Relaxed crystal structures

KMo3S3 (P63/m), relaxed in r2SCAN:
{"group": "P6_3/m", "cell": {"a": 8.859, "c": 4.419}, "sites": [["K", "2c", "1/3", "2/3", 0.25], ["Mo", "6h", 0.0325, 0.1856, 0.25], ["S", "6h", 0.3525, 0.289, 0.25]]}

NaMo2S4 (C2/m), relaxed in r2SCAN:
{"group": "C2/m", "cell": {"a": 14.127, "b": 3.3, "c": 5.75, "beta": 90.13}, "sites": [["Na", "2a", 0, 0, 0], ["Mo", "4i", 0.2534, 0, 0.6926], ["S", "4i", 0.3422, 0, 0.0824], ["S", "4i", 0.1301, 0, 0.4117]]}

NaMo2S4 (Pnnm), relaxed in r2SCAN:
{"group": "Pnnm", "cell": {"a": 14.871, "b": 5.576, "c": 3.264}, "sites": [["Na", "2a", 0, 0, 0], ["Mo", "4g", 0.2496, 0.3283, 0], ["S", "4g", 0.1462, 0.664, 0], ["S", "4g", 0.3546, 0.6609, 0]]}

Mo3CoB3 (Cmcm), relaxed in r2SCAN:
{"group": "Cmcm", "cell": {"a": 3.152, "b": 8.424, "c": 10.732}, "sites": [["Mo", "8f", 0, 0.2879, 0.107], ["Mo", "4c", 0, 0.0005, 0.25], ["Co", "4a", 0, 0, 0], ["B", "8f", 0, 0.5853, 0.1027], ["B", "4c", 0, 0.7063, 0.25]]}

Mo3NiB3 (Cmcm), relaxed in r2SCAN:
{"group": "Cmcm", "cell": {"a": 3.177, "b": 8.41, "c": 10.73}, "sites": [["Mo", "8f", 0, 0.287, 0.1086], ["Mo", "4c", 0, 0.0006, 0.25], ["Ni", "4a", 0, 0, 0], ["B", "8f", 0, 0.5878, 0.1039], ["B", "4c", 0, 0.7064, 0.25]]}

LiMo2S4 (I4122), relaxed in r2SCAN:
{"group": "I4_122", "cell": {"a": 7.139, "c": 10.315}, "sites": [["Li", "4a", 0, 0, 0], ["Mo", "8f", 0.4793, 0.25, 0.125], ["S", "16g", 0.0086, 0.7393, 0.8645]]}

Ta5Mo2 (I4/mmm), relaxed in r2SCAN:
{"group": "I4/mmm", "cell": {"a": 3.242, "c": 22.975}, "sites": [["Ta", "2a", 0, 0, 0], ["Mo", "4e", 0, 0, 0.4297], ["Ta", "4e", 0, 0, 0.1379], ["Ta", "4e", 0, 0, 0.2868]]}

Ti2TaMo4 (R-3m), relaxed in r2SCAN:
{"group": "R-3m", "cell": {"a": 4.48, "c": 19.333}, "sites": [["Ta", "3a", 0, 0, 0], ["Mo", "6c", 0, 0, 0.1477], ["Mo", "6c", 0, 0, 0.2826], ["Ti", "6c", 0, 0, 0.4254]]}

Ti2TaMo4 (R-3m), relaxed in PBEsol:
{"group": "R-3m", "cell": {"a": 4.444, "c": 19.195}, "sites": [["Ta", "3a", 0, 0, 0], ["Mo", "6c", 0, 0, 0.1473], ["Mo", "6c", 0, 0, 0.2829], ["Ti", "6c", 0, 0, 0.4258]]}

NaMo2S4 (P2/c), relaxed in r2SCAN:
{"group": "P2/c", "cell": {"a": 12.853, "b": 3.487, "c": 5.848, "beta": 99.25}, "sites": [["Na", "2e", 0, 0.2123, 0.25], ["Mo", "4g", 0.2718, 0.1818, 0.6798], ["S", "4g", 0.1541, 0.2919, 0.9674], ["S", "4g", 0.382, 0.2982, 0.3853]]}

NaMo2S4 (R-3m), relaxed in PBEsol:
{"group": "R-3m", "cell": {"a": 3.242, "c": 38.743}, "sites": [["Na", "3a", 0, 0, 0], ["Mo", "6c", 0, 0, 0.4274], ["S", "6c", 0, 0, 0.28], ["S", "6c", 0, 0, 0.1332]]}

Ti2TaMo2S2 (I4/mmm), relaxed in r2SCAN:
{"group": "I4/mmm", "cell": {"a": 3.246, "c": 22.129}, "sites": [["Ta", "2a", 0, 0, 0], ["Mo", "4e", 0, 0, 0.429], ["Ti", "4e", 0, 0, 0.1443], ["S", "4e", 0, 0, 0.3136]]}

KMo2S4 (P-1), relaxed in r2SCAN:
{"group": "P-1", "cell": {"a": 6.658, "b": 6.621, "c": 8.026, "alpha": 78.64, "beta": 101.56, "gamma": 119.79}, "sites": [["K", "2i", 0.7063, 0.3994, 0.5009], ["Mo", "2i", 0.2382, 0.1867, 0.0094], ["Mo", "2i", 0.7135, 0.1966, 0.0061], ["S", "2i", 0.4501, 0.5547, 0.1703], ["S", "2i", 0.9421, 0.5651, 0.159], ["S", "2i", 0.4576, 0.0441, 0.2222], ["S", "2i", 0.9576, 0.0612, 0.2104]]}

NaMo2S4 (C2/m), relaxed in PBEsol:
{"group": "C2/m", "cell": {"a": 14.195, "b": 3.244, "c": 5.704, "beta": 88.59}, "sites": [["Na", "2a", 0, 0, 0], ["Mo", "4i", 0.2535, 0, 0.6946], ["S", "4i", 0.341, 0, 0.0742], ["S", "4i", 0.1304, 0, 0.4212]]}
